Relaxed point defects in Sc3InO6 (Ia-3)

Each is one defect in a periodic cell, named by the atoms that it adds and removes. Nearby atoms may have rearranged, and its site needn't be the most stable one. Unless it was free, the lattice is the bulk crystal's, which may come from another functional.

One O vacancy (In8O47Sc24, charge +2), relaxed in r2SCAN:
79
Lattice="0 0 -9.9216 0 9.9216 0 9.9216 0 0" pbc="T T T"
Sc 7.419 2.127 -9.9
In 0.008 4.99 -9.886
In 4.965 4.966 -9.92
Sc 7.44 7.114 -9.914
Sc 2.497 7.748 -9.883
In 4.979 9.915 -9.904
O 3.483 1.293 -8.98
O 6.408 3.656 -8.95
O 8.489 8.618 -8.961
O 1.451 6.279 -8.923
O 8.964 1.431 -8.612
O 0.981 3.501 -8.62
O 5.939 6.4 -8.615
O 3.973 8.499 -8.598
O 6.271 0.982 -8.493
O 3.649 3.979 -8.498
O 8.617 5.94 -8.474
O 1.29 8.994 -8.463
Sc 4.985 2.507 -7.82
Sc 9.919 7.432 -7.793
Sc 7.756 9.899 -7.463
Sc 2.162 4.977 -7.445
Sc 7.116 4.959 -7.44
Sc 2.809 9.911 -7.449
Sc 9.917 2.489 -7.089
Sc 4.964 7.439 -7.112
O 8.619 3.96 -6.376
O 3.654 5.95 -6.386
O 6.255 8.939 -6.398
O 4.033 1.442 -6.331
O 5.942 3.515 -6.273
O 0.981 6.422 -6.262
O 8.887 8.411 -6.304
O 1.329 0.995 -6.191
O 1.455 3.672 -5.951
O 8.503 1.26 -5.928
O 6.404 6.262 -5.943
O 3.505 8.631 -5.936
Sc 2.674 2.249 -5.129
In 9.878 9.77 -5.073
Sc 7.436 2.776 -4.969
In 0.01 4.977 -4.963
In 4.993 4.984 -4.953
Sc 2.487 7.115 -4.969
Sc 7.408 7.752 -4.959
In 4.938 9.901 -4.962
O 6.32 1.299 -3.991
O 3.558 3.694 -3.989
O 8.476 6.243 -3.969
O 1.416 8.712 -3.966
O 9.073 3.392 -3.676
O 3.984 6.419 -3.652
O 5.932 8.49 -3.65
O 3.474 1.044 -3.584
O 6.313 3.958 -3.527
O 1.307 5.987 -3.52
O 8.624 8.959 -3.536
Sc 4.95 2.5 -2.805
Sc 9.905 7.437 -2.784
Sc 7.092 0.005 -2.482
Sc 2.815 4.994 -2.476
Sc 7.756 4.984 -2.476
Sc 2.249 9.792 -2.408
Sc 4.992 7.418 -2.144
Sc 9.816 2.597 -1.997
O 8.602 0.998 -1.437
O 1.297 4.027 -1.415
O 6.278 5.928 -1.446
O 3.697 8.922 -1.42
O 5.922 1.436 -1.313
O 3.975 3.541 -1.314
O 8.944 6.397 -1.297
O 1.009 8.453 -1.275
O 1.417 1.327 -1.206
O 8.465 3.676 -0.955
O 3.533 6.274 -0.973
O 6.408 8.617 -0.983
Sc 2.489 2.82 -0.023
In 9.919 9.92 -0.027

One Sc vacancy (In8O48Sc23, charge -3), loosely relaxed in r2SCAN:
79
Lattice="0 0 -9.9216 0 9.9216 0 9.9216 0 0" pbc="T T T"
Sc 7.419 2.126 -9.916
Sc 2.511 2.8 -9.912
In 4.951 4.978 -9.906
Sc 7.434 7.098 -9.908
In 0.019 9.919 -9.888
In 4.925 9.884 -9.863
Sc 2.481 7.824 -9.841
O 3.692 1.45 -9.142
O 6.398 3.641 -8.955
O 1.457 6.228 -8.952
O 8.423 8.611 -8.942
O 4.103 8.294 -8.735
O 8.939 1.446 -8.618
O 0.981 3.51 -8.616
O 5.991 6.354 -8.597
O 1.222 8.849 -8.562
O 6.298 0.961 -8.479
O 3.651 4.015 -8.477
O 8.636 5.925 -8.5
Sc 4.906 2.422 -7.789
Sc 0.033 7.464 -7.787
Sc 2.144 4.959 -7.442
Sc 7.108 4.96 -7.441
Sc 7.782 9.92 -7.442
Sc 0.031 2.455 -7.095
Sc 4.905 7.496 -7.094
O 8.635 3.994 -6.382
O 3.649 5.903 -6.408
O 6.299 8.955 -6.405
O 1.222 1.071 -6.32
O 5.99 3.565 -6.286
O 0.981 6.409 -6.268
O 8.939 8.472 -6.264
O 4.103 1.625 -6.148
O 8.422 1.308 -5.942
O 1.457 3.69 -5.932
O 6.397 6.278 -5.926
O 3.692 8.47 -5.742
In 0.019 0.001 -4.995
In 4.926 0.035 -5.021
Sc 2.481 2.096 -5.043
Sc 7.433 2.82 -4.975
In 4.949 4.941 -4.978
In 0.014 4.97 -4.96
Sc 2.511 7.118 -4.972
Sc 7.42 7.792 -4.967
O 6.393 1.309 -3.979
O 3.508 3.656 -3.974
O 8.472 6.268 -3.982
O 1.427 8.608 -3.989
O 8.943 3.526 -3.652
O 0.958 1.421 -3.611
O 3.997 6.365 -3.635
O 5.948 8.498 -3.643
O 3.639 0.98 -3.5
O 6.265 3.979 -3.52
O 1.296 5.943 -3.505
O 8.615 8.957 -3.536
Sc 4.937 2.467 -2.821
Sc 0.004 7.456 -2.822
Sc 2.129 -0.001 -2.481
Sc 2.82 4.96 -2.481
Sc 7.771 4.959 -2.482
Sc 7.09 9.921 -2.48
Sc 0.003 2.463 -2.139
Sc 4.937 7.451 -2.142
O 1.296 3.976 -1.458
O 3.639 8.94 -1.463
O 8.614 0.963 -1.425
O 6.265 5.939 -1.444
O 0.958 8.499 -1.35
O 5.948 1.423 -1.32
O 3.997 3.553 -1.326
O 8.943 6.391 -1.31
O 1.426 1.311 -0.972
O 8.471 3.65 -0.982
O 3.508 6.264 -0.988
O 6.393 8.61 -0.982
In 0.012 4.947 -0.002

One Sc vacancy (In8O48Sc23, charge -2, atomic moments summing to 0.9 μB), loosely relaxed in r2SCAN:
79
Lattice="0 0 -9.9216 0 9.9216 0 9.9216 0 0" pbc="T T T"
In 0.011 0.017 -9.914
In 4.953 4.982 -9.912
Sc 7.433 7.106 -9.911
Sc 2.488 7.804 -9.867
In 4.926 9.896 -9.867
O 3.684 1.447 -9.137
O 6.395 3.648 -8.954
O 1.442 6.246 -8.946
O 8.464 8.616 -8.943
O 4.084 8.299 -8.717
O 8.945 1.447 -8.622
O 0.979 3.517 -8.619
O 5.976 6.376 -8.6
O 1.24 8.882 -8.563
O 6.304 0.964 -8.482
O 3.648 4.022 -8.485
O 8.628 5.93 -8.487
Sc 4.91 2.435 -7.81
Sc 0.018 7.445 -7.765
Sc 2.146 4.959 -7.441
Sc 7.1 4.96 -7.441
Sc 7.783 9.92 -7.441
Sc 0.017 2.474 -7.119
Sc 4.911 7.481 -7.068
O 8.629 3.985 -6.396
O 3.647 5.894 -6.396
O 6.303 8.954 -6.401
O 1.24 1.035 -6.324
O 5.976 3.544 -6.283
O 0.98 6.402 -6.266
O 8.944 8.472 -6.26
O 4.079 1.614 -6.167
O 8.466 1.304 -5.939
O 1.442 3.671 -5.935
O 6.395 6.272 -5.926
O 3.685 8.471 -5.747
In 4.925 0.025 -5.017
Sc 2.492 2.116 -5.017
Sc 7.432 2.814 -4.974
In 4.953 4.936 -4.971
In 0.007 4.967 -4.959
Sc 2.51 7.112 -4.963
Sc 7.42 7.785 -4.959
In 0.01 9.902 -4.968
O 6.391 1.303 -3.991
O 3.507 3.653 -3.976
O 8.475 6.266 -3.979
O 1.431 8.606 -3.973
O 8.939 3.523 -3.659
O 0.961 1.426 -3.639
O 3.997 6.363 -3.633
O 5.949 8.495 -3.64
O 3.641 0.982 -3.506
O 6.269 3.974 -3.52
O 1.295 5.938 -3.508
O 8.613 8.947 -3.525
Sc 4.944 2.471 -2.817
Sc 0.003 7.444 -2.815
Sc 2.143 0 -2.481
Sc 7.085 0.001 -2.481
Sc 2.818 4.959 -2.481
Sc 7.767 4.959 -2.481
Sc 0.002 2.475 -2.148
Sc 4.944 7.448 -2.146
O 1.295 3.98 -1.455
O 3.641 8.938 -1.455
O 8.613 0.974 -1.436
O 6.268 5.945 -1.442
O 5.95 1.427 -1.321
O 3.997 3.556 -1.328
O 8.939 6.397 -1.304
O 0.961 8.495 -1.327
O 1.429 1.314 -0.991
O 8.475 3.652 -0.984
O 3.507 6.266 -0.986
O 6.392 8.618 -0.97
Sc 7.42 2.134 -0.002
Sc 2.511 2.805 0.001
In 0.006 4.953 -0.004

One In vacancy (In7O48Sc24, charge -3), relaxed in r2SCAN:
79
Lattice="0 0 -9.9216 0 9.9216 0 9.9216 0 0" pbc="T T T"
Sc 7.462 7.132 -9.902
Sc 2.41 7.819 -9.897
O 6.389 3.644 -8.955
O 1.43 6.238 -8.96
O 3.516 1.314 -8.931
O 8.345 8.523 -8.808
O 0.993 3.518 -8.609
O 5.939 6.381 -8.611
O 4.043 8.496 -8.612
O 6.238 0.962 -8.496
O 8.81 1.579 -8.523
O 3.667 3.992 -8.469
O 8.613 5.88 -8.496
O 1.402 8.809 -8.343
Sc 4.963 2.47 -7.79
Sc 9.897 7.513 -7.818
Sc 7.818 0.027 -7.514
Sc 7.112 4.936 -7.461
Sc 2.134 4.964 -7.453
Sc 2.793 9.904 -7.461
Sc 9.902 2.463 -7.132
Sc 4.988 7.462 -7.113
O 1.314 0.993 -6.404
O 8.611 3.985 -6.381
O 3.661 5.945 -6.408
O 6.28 8.955 -6.389
O 3.992 1.454 -6.256
O 5.943 3.515 -6.263
O 0.968 6.389 -6.279
O 8.961 8.493 -6.239
O 8.497 1.309 -5.882
O 1.454 3.666 -5.932
O 6.408 6.262 -5.943
O 3.543 8.611 -5.938
In 4.963 0.002 -4.961
Sc 2.471 2.135 -4.958
In 0.001 4.961 -4.961
In 4.96 4.961 -4.961
Sc 2.462 7.113 -4.987
Sc 7.454 7.789 -4.964
In 0 9.921 -4.96
Sc 7.461 2.811 -4.937
O 6.382 1.314 -3.984
O 3.514 3.661 -3.978
O 8.469 6.256 -3.991
O 1.428 8.613 -4.042
O 0.962 1.43 -3.686
O 3.979 6.408 -3.66
O 5.931 8.469 -3.667
O 8.956 3.532 -3.644
O 3.643 0.967 -3.533
O 6.262 3.978 -3.516
O 1.312 5.939 -3.542
O 8.608 8.93 -3.518
Sc 4.936 2.461 -2.811
Sc 0.021 7.463 -2.792
Sc 7.131 0.02 -2.463
Sc 2.811 4.987 -2.461
Sc 7.788 4.959 -2.471
Sc 2.104 9.896 -2.408
Sc 0.026 2.41 -2.105
Sc 4.96 7.454 -2.133
O 8.521 1.114 -1.58
O 6.257 5.931 -1.455
O 1.309 4.044 -1.426
O 1.113 8.343 -1.4
O 3.684 8.96 -1.429
O 5.88 1.426 -1.31
O 3.985 3.542 -1.312
O 8.931 6.405 -1.314
O 1.578 1.4 -1.114
O 8.493 3.685 -0.964
O 3.534 6.28 -0.968
O 6.407 8.609 -0.992
In 4.961 0 -0.001
Sc 7.514 2.105 -0.027
Sc 2.461 2.791 -0.023
In -0.001 4.961 0.001
In 4.961 4.962 -0.002

One In vacancy (In7O48Sc24, charge -2, atomic moments summing to 0.9 μB), relaxed in r2SCAN:
79
Lattice="0 0 -9.9216 0 9.9216 0 9.9216 0 0" pbc="T T T"
Sc 7.453 7.122 -9.91
Sc 2.428 7.806 -9.901
O 6.391 3.646 -8.952
O 1.431 6.241 -8.957
O 3.515 1.312 -8.935
O 8.352 8.525 -8.804
O 0.99 3.52 -8.611
O 5.938 6.384 -8.612
O 4.033 8.495 -8.612
O 6.239 0.966 -8.492
O 8.807 1.572 -8.525
O 3.663 3.989 -8.47
O 8.613 5.894 -8.496
O 1.399 8.809 -8.351
Sc 4.962 2.475 -7.784
Sc 9.906 7.498 -7.803
Sc 7.805 0.028 -7.495
Sc 7.111 4.94 -7.455
Sc 2.8 9.908 -7.453
Sc 2.14 4.963 -7.446
Sc 9.909 2.469 -7.124
Sc 4.983 7.457 -7.11
O 1.312 0.988 -6.404
O 8.612 3.986 -6.383
O 3.66 5.944 -6.406
O 6.278 8.953 -6.39
O 3.99 1.453 -6.259
O 5.943 3.517 -6.263
O 0.97 6.389 -6.277
O 8.956 8.493 -6.242
O 8.497 1.311 -5.889
O 1.454 3.663 -5.933
O 6.406 6.262 -5.943
O 3.54 8.612 -5.938
In 0 0.001 -4.961
In 4.961 0 -4.961
Sc 2.477 2.139 -4.96
In 0.001 4.96 -4.961
In 4.96 4.96 -4.962
Sc 2.467 7.11 -4.983
Sc 7.446 7.784 -4.963
Sc 7.456 2.813 -4.94
O 6.382 1.312 -3.986
O 3.516 3.66 -3.979
O 8.47 6.26 -3.991
O 1.426 8.613 -4.033
O 0.966 1.431 -3.682
O 3.979 6.405 -3.66
O 5.933 8.47 -3.664
O 8.953 3.533 -3.646
O 3.645 0.97 -3.533
O 6.262 3.979 -3.518
O 1.311 5.937 -3.54
O 8.611 8.934 -3.519
Sc 4.94 2.467 -2.813
Sc 0.015 7.454 -2.8
Sc 7.122 0.015 -2.471
Sc 2.812 4.983 -2.467
Sc 7.784 4.96 -2.477
Sc 2.118 9.897 -2.428
Sc 0.02 2.427 -2.12
Sc 4.96 7.447 -2.139
O 8.524 1.117 -1.575
O 6.259 5.933 -1.454
O 1.309 4.031 -1.426
O 1.117 8.352 -1.399
O 3.683 8.958 -1.431
O 5.89 1.427 -1.31
O 3.985 3.539 -1.31
O 8.934 6.403 -1.313
O 1.572 1.401 -1.121
O 8.493 3.682 -0.966
O 3.533 6.276 -0.97
O 6.408 8.611 -0.989
In 4.962 0 0
Sc 7.495 2.117 -0.022
Sc 2.47 2.801 -0.013
In 0 4.962 0
In 4.962 4.961 0

One interstitial O atom (In8O49Sc24, charge -2), relaxed in r2SCAN:
81
Lattice="0 0 -9.9216 0 9.9216 0 9.9216 0 0" pbc="T T T"
In 4.927 4.944 -9.92
Sc 7.435 7.127 -9.912
Sc 2.472 7.775 -9.914
In 0.113 0.115 -9.811
Sc 2.346 2.711 -9.759
O 3.769 1.357 -9.078
O 1.442 6.281 -8.975
O 8.509 8.643 -8.953
O 6.392 3.67 -8.948
O 8.786 1.485 -8.608
O 0.849 3.767 -8.569
O 5.909 6.412 -8.631
O 3.977 8.517 -8.636
O 6.281 0.95 -8.487
O 1.403 1.403 -8.522
O 3.62 3.974 -8.459
O 8.576 5.972 -8.5
O 1.318 8.786 -8.441
Sc 4.981 2.472 -7.81
Sc 9.914 7.425 -7.77
Sc 2.712 0.166 -7.578
Sc 7.775 0.011 -7.454
Sc 2.117 4.979 -7.454
Sc 7.12 4.954 -7.436
Sc 0.165 2.346 -7.214
Sc 4.919 7.475 -7.118
O 8.611 3.993 -6.404
O 3.654 5.95 -6.402
O 6.263 8.937 -6.41
O 3.974 1.467 -6.307
O 5.949 3.526 -6.272
O 0.978 6.389 -6.256
O 8.923 8.453 -6.255
O 1.357 0.847 -6.156
O 1.467 3.618 -5.952
O 8.517 1.29 -5.948
O 6.386 6.268 -5.946
O 3.522 8.611 -5.933
In 4.943 0.007 -5
Sc 7.475 2.809 -5.008
In 0.006 4.925 -4.982
In 4.948 4.949 -4.979
Sc 2.49 7.119 -4.972
Sc 7.428 7.758 -4.969
Sc 2.472 2.116 -4.946
In 9.889 9.891 -4.913
O 6.413 1.295 -4.017
O 3.525 3.655 -3.977
O 8.486 6.257 -3.992
O 1.426 8.575 -3.953
O 8.937 3.515 -3.663
O 3.982 6.385 -3.658
O 5.933 8.487 -3.669
O 0.949 1.441 -3.645
O 3.669 0.978 -3.534
O 6.268 3.981 -3.542
O 1.296 5.908 -3.515
O 8.608 8.916 -3.505
Sc 4.954 2.489 -2.808
Sc 0.014 7.434 -2.8
Sc 7.126 0.014 -2.491
Sc 2.81 4.919 -2.45
Sc 7.758 4.956 -2.498
Sc 2.155 9.914 -2.5
Sc 0.011 2.473 -2.151
Sc 4.956 7.429 -2.167
O 3.669 8.924 -1.471
O 8.642 0.974 -1.417
O 5.973 1.426 -1.35
O 1.29 3.978 -1.411
O 6.258 5.935 -1.441
O 3.998 3.524 -1.317
O 8.917 6.419 -1.318
O 0.971 8.509 -1.282
O 1.483 1.318 -1.14
O 8.454 3.672 -1.003
O 3.516 6.264 -0.988
O 6.42 8.608 -1.01
Sc 7.426 2.156 -0.012
In 9.893 5.012 -0.037
In 5.012 9.889 -0.034

One interstitial O atom (In8O49Sc24, charge -1, atomic moments summing to 0.9 μB), loosely relaxed in r2SCAN:
81
Lattice="0 0 -9.9216 0 9.9216 0 9.9216 0 0" pbc="T T T"
Sc 2.455 2.739 -9.871
Sc 7.444 7.127 -9.916
In 0.08 0.127 -9.841
O 3.727 1.312 -9.057
O 1.433 6.269 -8.95
O 6.392 3.668 -8.948
O 8.509 8.637 -8.949
O 8.784 1.471 -8.586
O 0.876 3.682 -8.609
O 5.928 6.411 -8.629
O 3.972 8.497 -8.631
O 6.269 0.952 -8.484
O 1.366 1.608 -8.512
O 3.629 3.968 -8.476
O 8.603 5.961 -8.494
O 1.316 8.899 -8.465
Sc 4.984 2.472 -7.806
Sc 9.918 7.445 -7.775
Sc 2.769 0.13 -7.518
Sc 7.761 9.92 -7.451
Sc 2.142 4.968 -7.435
Sc 7.122 4.954 -7.44
Sc 0.065 2.365 -7.101
Sc 4.93 7.462 -7.123
O 8.616 3.974 -6.406
O 3.652 5.942 -6.405
O 6.255 8.929 -6.406
O 3.97 1.464 -6.301
O 5.948 3.522 -6.275
O 0.981 6.389 -6.264
O 8.922 8.45 -6.26
O 1.333 0.845 -6.193
O 1.453 3.618 -5.957
O 3.506 8.625 -5.959
O 8.498 1.28 -5.928
O 6.389 6.26 -5.947
Sc 7.453 2.807 -4.986
In 0.001 4.94 -4.977
In 4.953 4.948 -4.975
Sc 2.483 7.119 -4.972
Sc 7.426 7.753 -4.966
In 4.948 9.919 -4.991
Sc 2.47 2.117 -4.941
In 9.889 9.878 -4.909
O 6.406 1.292 -4.008
O 3.522 3.65 -3.983
O 8.483 6.254 -3.99
O 1.43 8.575 -3.955
O 0.955 1.436 -3.651
O 8.937 3.516 -3.665
O 3.981 6.39 -3.665
O 5.933 8.485 -3.667
O 3.665 0.971 -3.539
O 6.266 3.975 -3.538
O 1.298 5.914 -3.521
O 8.607 8.912 -3.503
Sc 4.96 2.477 -2.815
Sc 0.011 7.434 -2.796
Sc 7.127 0.009 -2.487
Sc 2.812 4.935 -2.471
Sc 7.758 4.954 -2.496
Sc 2.157 9.905 -2.499
Sc 0.011 2.477 -2.161
Sc 4.96 7.428 -2.169
O 3.666 8.916 -1.463
O 8.64 0.985 -1.422
O 1.306 3.979 -1.422
O 6.259 5.935 -1.444
O 5.967 1.425 -1.343
O 4.003 3.522 -1.32
O 8.921 6.411 -1.317
O 0.971 8.503 -1.281
O 1.49 1.311 -1.125
O 8.466 3.669 -0.998
O 3.511 6.263 -0.987
O 6.422 8.604 -1.007
In 9.9 5.006 -0.051
Sc 7.425 2.156 -0.008
In 4.941 4.957 -0.002
Sc 2.477 7.778 -0.006
In 5.013 9.878 -0.029

One interstitial Sc atom (In8O48Sc25, charge +3), loosely relaxed in r2SCAN:
81
Lattice="0 0 -9.9216 0 9.9216 0 9.9216 0 0" pbc="T T T"
In 4.964 0.003 -9.908
O 3.348 1.316 -8.908
O 6.404 3.657 -8.939
O 1.446 6.26 -8.925
O 8.416 8.546 -8.9
Sc 1.159 1.158 -8.769
O 9.047 1.345 -8.658
O 1.017 3.346 -8.608
O 5.944 6.397 -8.598
O 3.99 8.492 -8.572
O 1.268 9.045 -8.581
O 6.261 1 -8.482
O 3.67 4.006 -8.535
O 8.636 5.9 -8.47
Sc 4.97 2.5 -7.755
Sc 9.908 7.415 -7.753
Sc 2.171 4.969 -7.427
Sc 7.083 4.982 -7.435
Sc 7.769 9.92 -7.417
Sc 2.998 9.786 -7.268
Sc 5.013 7.406 -7.074
Sc 9.785 2.659 -6.928
O 1.318 1.017 -6.58
O 3.656 5.917 -6.404
O 6.286 8.955 -6.388
O 4.007 1.391 -6.256
O 5.915 3.524 -6.269
O 8.55 4.078 -6.314
O 0.987 6.404 -6.269
O 8.965 8.516 -6.263
O 8.492 1.356 -5.936
O 1.391 3.669 -5.92
O 6.406 6.278 -5.924
O 3.612 8.55 -5.85
In 0.002 0.02 -4.962
Sc 2.499 2.171 -4.956
In 4.973 4.976 -4.951
Sc 7.453 7.782 -4.952
In 5.003 0 -4.921
Sc 7.407 2.851 -4.912
In 0.001 5.005 -4.923
Sc 2.491 7.084 -4.944
O 6.397 1.328 -3.981
O 3.522 3.656 -4.012
O 8.481 6.28 -3.97
O 1.455 8.637 -4.025
O 1 1.446 -3.665
O 8.956 3.539 -3.64
O 4.001 6.407 -3.648
O 5.956 8.481 -3.646
O 3.657 0.986 -3.521
O 6.278 4 -3.52
O 1.327 5.946 -3.529
O 8.629 8.965 -3.487
Sc 0.002 7.411 -2.878
Sc 4.981 2.49 -2.843
Sc 7.046 0.003 -2.516
Sc 2.851 5.014 -2.522
Sc 7.781 4.974 -2.474
Sc 2.171 9.908 -2.508
Sc 9.92 2.508 -2.157
Sc 4.974 7.453 -2.145
O 8.549 1.023 -1.509
O 4.077 3.612 -1.377
O 1.355 3.991 -1.434
O 6.28 5.955 -1.445
O 1.025 8.417 -1.379
O 3.663 8.964 -1.41
O 5.902 1.457 -1.29
O 8.966 6.438 -1.295
O 8.514 3.662 -0.964
O 3.538 6.286 -0.971
O 6.44 8.629 -0.96
O 1.348 1.273 -0.881
In 9.513 9.509 -0.413
Sc 2.66 2.998 -0.142
Sc 7.417 2.171 -0.018
In 0.019 4.961 0
In 5.004 5.003 -0.004
Sc 7.41 7.046 -0.001
Sc 2.508 7.769 -0.006

One interstitial Sc atom (In8O48Sc25, charge +2, atomic moments summing to 0.8 μB), loosely relaxed in r2SCAN:
81
Lattice="0 0 -9.9216 0 9.9216 0 9.9216 0 0" pbc="T T T"
In 4.968 0.014 -9.9
In 0.024 4.967 -9.911
In 4.995 4.98 -9.917
Sc 7.389 7.021 -9.856
Sc 2.524 7.757 -9.903
Sc 0.961 0.96 -8.965
O 3.305 1.278 -8.926
O 6.401 3.661 -8.93
O 1.457 6.233 -8.921
O 8.357 8.514 -8.785
O 8.934 1.456 -8.577
O 1 3.304 -8.648
O 5.924 6.366 -8.569
O 4.041 8.489 -8.575
O 6.234 1.005 -8.469
O 3.67 3.984 -8.511
O 8.634 5.885 -8.461
O 1.35 8.932 -8.469
Sc 4.964 2.499 -7.744
Sc 9.914 7.436 -7.737
Sc 7.758 0.021 -7.403
Sc 2.181 4.963 -7.427
Sc 7.092 4.966 -7.418
Sc 2.963 9.815 -7.318
Sc 5.019 7.429 -7.064
Sc 9.817 2.61 -6.964
O 1.28 1.001 -6.622
O 3.668 5.921 -6.402
O 6.286 8.964 -6.359
O 3.985 1.413 -6.256
O 5.92 3.525 -6.257
O 8.567 4.057 -6.321
O 0.996 6.401 -6.265
O 8.968 8.511 -6.214
O 8.49 1.352 -5.89
O 1.415 3.669 -5.942
O 6.424 6.285 -5.905
O 3.605 8.566 -5.871
In 0.014 0.025 -4.959
Sc 2.499 2.181 -4.963
Sc 2.508 7.092 -4.961
In 4.981 0.008 -4.932
Sc 7.43 2.86 -4.908
In 0.009 4.995 -4.946
In 4.98 4.982 -4.944
Sc 7.462 7.793 -4.93
O 6.365 1.357 -4.001
O 3.524 3.668 -4.007
O 8.506 6.289 -3.965
O 1.465 8.635 -4.041
O 1.005 1.457 -3.692
O 8.965 3.568 -3.641
O 1.356 5.925 -3.56
O 4.02 6.424 -3.64
O 5.961 8.507 -3.636
O 3.662 0.994 -3.525
O 6.285 4.019 -3.503
O 8.656 8.975 -3.409
Sc 0.069 7.389 -2.905
Sc 4.965 2.508 -2.834
Sc 7.02 0.07 -2.538
Sc 2.861 5.018 -2.498
Sc 7.792 4.996 -2.464
Sc 2.189 9.913 -2.49
Sc 0.022 2.524 -2.169
Sc 4.996 7.462 -2.133
O 8.513 1.142 -1.571
O 4.055 3.605 -1.359
O 1.351 4.039 -1.435
O 6.288 5.961 -1.419
O 1.142 8.354 -1.412
O 3.711 8.969 -1.414
O 5.884 1.465 -1.291
O 8.975 6.515 -1.269
O 1.457 1.349 -0.993
O 8.51 3.711 -0.959
O 3.568 6.286 -0.962
O 6.516 8.657 -0.951
In 9.275 9.276 -0.651
Sc 2.61 2.962 -0.109
Sc 7.436 2.189 -0.012

One interstitial In atom (In9O48Sc24, charge +3), loosely relaxed in r2SCAN:
81
Lattice="0 0 -9.9216 0 9.9216 0 9.9216 0 0" pbc="T T T"
In 4.97 0.006 -9.912
In 0.015 4.968 -9.919
In 4.998 4.999 -9.92
Sc 7.4 7.036 -9.906
Sc 2.519 7.758 -9.911
O 3.356 1.307 -8.929
O 6.401 3.661 -8.937
O 1.45 6.244 -8.924
O 8.425 8.557 -8.886
In 1.109 1.109 -8.818
O 8.962 1.403 -8.614
O 0.998 3.358 -8.619
O 5.94 6.392 -8.589
O 4.015 8.489 -8.574
O 6.244 1 -8.476
O 3.664 3.995 -8.53
O 8.629 5.91 -8.467
O 1.311 8.962 -8.523
Sc 4.966 2.499 -7.753
Sc -0.001 7.42 -7.742
Sc 7.759 0.014 -7.407
Sc 2.173 4.965 -7.428
Sc 7.084 4.979 -7.429
Sc 2.998 9.779 -7.279
Sc 5.014 7.408 -7.07
Sc 9.78 2.647 -6.927
O 1.308 1 -6.569
O 3.658 5.919 -6.402
O 6.283 8.955 -6.38
O 3.996 1.396 -6.264
O 5.918 3.523 -6.267
O 8.552 4.075 -6.315
O 0.99 6.398 -6.264
O 8.957 8.516 -6.25
O 8.488 1.352 -5.913
O 1.396 3.664 -5.93
O 6.412 6.28 -5.916
O 3.61 8.552 -5.852
In 0.007 0.017 -4.955
Sc 2.499 2.172 -4.962
In 4.973 4.973 -4.953
In 4.998 0.007 -4.929
Sc 7.409 2.856 -4.911
In 0.006 4.999 -4.927
Sc 2.496 7.084 -4.948
Sc 7.453 7.781 -4.946
O 6.391 1.337 -3.986
O 3.522 3.659 -4.009
O 8.49 6.284 -3.967
O 1.458 8.629 -4.017
O 1.002 1.452 -3.682
O 8.957 3.546 -3.643
O 4.008 6.412 -3.646
O 5.957 8.492 -3.643
O 3.661 0.988 -3.526
O 6.28 4.008 -3.514
O 1.338 5.939 -3.535
O 8.641 8.969 -3.453
Sc 0.021 7.399 -2.89
Sc 4.978 2.495 -2.843
Sc 7.037 0.021 -2.527
Sc 2.855 5.014 -2.516
Sc 7.781 4.979 -2.473
Sc 2.181 9.92 -2.505
Sc 0.013 2.517 -2.166
Sc 4.979 7.453 -2.145
O 8.558 1.038 -1.501
O 4.076 3.61 -1.374
O 1.351 4.013 -1.437
O 6.284 5.959 -1.435
O 1.04 8.423 -1.368
O 3.674 8.956 -1.412
O 5.909 1.458 -1.297
O 8.97 6.472 -1.284
O 1.404 1.312 -0.966
O 8.513 3.675 -0.97
O 3.545 6.283 -0.97
O 6.474 8.641 -0.957
In 9.405 9.404 -0.523
Sc 2.651 3.001 -0.147
Sc 7.421 2.181 -0.007

One interstitial In atom (In9O48Sc24, charge +1), loosely relaxed in r2SCAN:
81
Lattice="0 0 -9.9216 0 9.9216 0 9.9216 0 0" pbc="T T T"
In 4.959 0.004 -9.891
In 4.955 4.959 -9.892
In 9.917 4.967 -9.895
Sc 2.502 7.721 -9.855
Sc 7.348 6.999 -9.788
In 0.727 0.739 -9.147
O 3.355 1.268 -8.921
O 6.355 3.654 -8.921
O 1.429 6.191 -8.912
O 8.3 8.485 -8.708
O 0.963 3.357 -8.632
O 4.065 8.474 -8.576
O 6.184 0.982 -8.452
O 8.731 1.62 -8.452
O 3.642 3.971 -8.47
O 5.887 6.329 -8.53
O 8.595 5.855 -8.443
O 1.434 8.737 -8.277
Sc 4.926 2.478 -7.74
Sc 9.878 7.412 -7.686
Sc 7.709 0.037 -7.38
Sc 2.147 4.937 -7.419
Sc 7.07 4.921 -7.394
Sc 2.917 9.831 -7.336
Sc 9.824 2.565 -6.972
Sc 4.99 7.428 -7.049
O 1.251 0.969 -6.553
O 3.648 5.915 -6.385
O 8.56 4.028 -6.302
O 6.261 8.951 -6.329
O 3.96 1.422 -6.242
O 5.905 3.507 -6.234
O 0.964 6.362 -6.239
O 8.935 8.484 -6.151
O 1.414 3.652 -5.924
O 6.41 6.267 -5.877
O 3.582 8.568 -5.869
O 8.468 1.318 -5.822
Sc 2.473 2.159 -4.956
Sc 2.49 7.078 -4.969
In 0 0 -4.933
In 4.955 0.003 -4.931
Sc 7.423 2.846 -4.895
In 4.952 4.962 -4.933
In 9.917 4.963 -4.931
Sc 7.438 7.767 -4.903
O 6.325 1.363 -3.996
O 3.499 3.658 -3.981
O 1.447 8.605 -4.034
O 8.497 6.275 -3.937
O 0.976 1.439 -3.705
O 8.945 3.564 -3.623
O 1.355 5.895 -3.56
O 4.007 6.419 -3.625
O 5.948 8.506 -3.618
O 3.649 0.974 -3.531
O 6.261 4.015 -3.476
O 8.66 8.956 -3.306
Sc 0.096 7.359 -2.898
Sc 4.917 2.5 -2.815
Sc 6.991 0.102 -2.535
Sc 2.839 4.999 -2.464
Sc 2.198 9.892 -2.477
Sc 7.76 4.992 -2.449
Sc 0.029 2.512 -2.174
Sc 4.983 7.446 -2.125
O 8.478 1.185 -1.583
O 1.309 4.071 -1.42
O 6.266 5.956 -1.388
O 1.176 8.313 -1.409
O 3.733 8.944 -1.406
O 5.848 1.453 -1.289
O 4.019 3.59 -1.327
O 8.946 6.592 -1.225
O 1.607 1.439 -1.147
O 8.477 3.742 -0.952
O 3.555 6.269 -0.941
O 6.579 8.669 -0.939
In 9.145 9.154 -0.739
Sc 2.554 2.923 -0.064
Sc 7.407 2.206 -0.007
